Ta6AlSn (Pm-3)

Ta6AlSn was derived from Ta6AlGe (Pm-3; itself a constructed crystal) by replacing Ge by Sn.

Our DFT code relaxed the cell in r2SCAN, with our DFT code's soft PAW datasets, plane waves to 500 eV, Gaussian smearing of 0.1 eV. That geometry also served for the hybrid HSE06 (our DFT code). A copy was also relaxed with PBEsol (our DFT code) and the machine-learned potential MACE-MPA-0.

Computing times, on virtual CPUs of a shared AMD EPYC server
Method | k-points | One run
r2SCAN (our DFT code) | 8×8×8 | 66 s on 1 CPU
r2SCAN (VASP) | 8×8×8 | not given
PBEsol (our DFT code) | 8×8×8 | 35 s on 1 CPU
rSCAN (VASP) | 8×8×8 | not given
HSE06 (our DFT code) | 7×7×7 | 1.8 min on 8 CPUs
MACE-MPA-0 | n/a | under 1 s on 1 CPU
One run is the wall time to compute the 8-atom cell from scratch, at fixed geometry with those k-points, plus any analysis of its bands, orbitals and charges, which differs between methods.

HSE06 tends to make a metal's bands too wide and its moments too large, so a GGA is often nearer to measurement. The density of states is a broadened average over interpolated bands, and can be 20% or more from the value at the Fermi level itself. The k-mesh alone can make changes of about 3% in the density of states, so its trend here is hardly resolved.

The crystal is cubic (Pm-3). Its primitive cell in extended XYZ format, in Å:
8
Lattice="5.2402 0 0 0 5.2402 0 0 0 5.2402" pbc="T T T"
Al 0 0 0
Sn 2.62 2.62 2.62
Ta 1.291 0 2.62
Ta 3.949 0 2.62
Ta 2.62 1.291 0
Ta 2.62 3.949 0
Ta 0 2.62 1.291
Ta 0 2.62 3.949

Property | Method and value
Formation energy (eV/atom) | r2SCAN gives −0.105, PBEsol gives −0.088, MACE-MPA-0 gives −0.119
Volume per atom (Å³) | r2SCAN gives 17.99, PBEsol gives 17.66, MACE-MPA-0 gives 18.01
Bulk modulus (GPa) | MACE-MPA-0 gives 181
Density of states at E_F (states/eV per atom) | r2SCAN gives 1.26, HSE06 gives 1.11, PBEsol gives 1.31
Highest phonon at Γ (cm⁻¹) | PBEsol gives 279, MACE-MPA-0 gives 152

It has no band gap in r2SCAN, and the states at the Fermi level are mainly Ta d. It has none in HSE06 either.

At 0 K, PBEsol finds it unstable, with imaginary vibration at the zone centre (down to 69i cm⁻¹).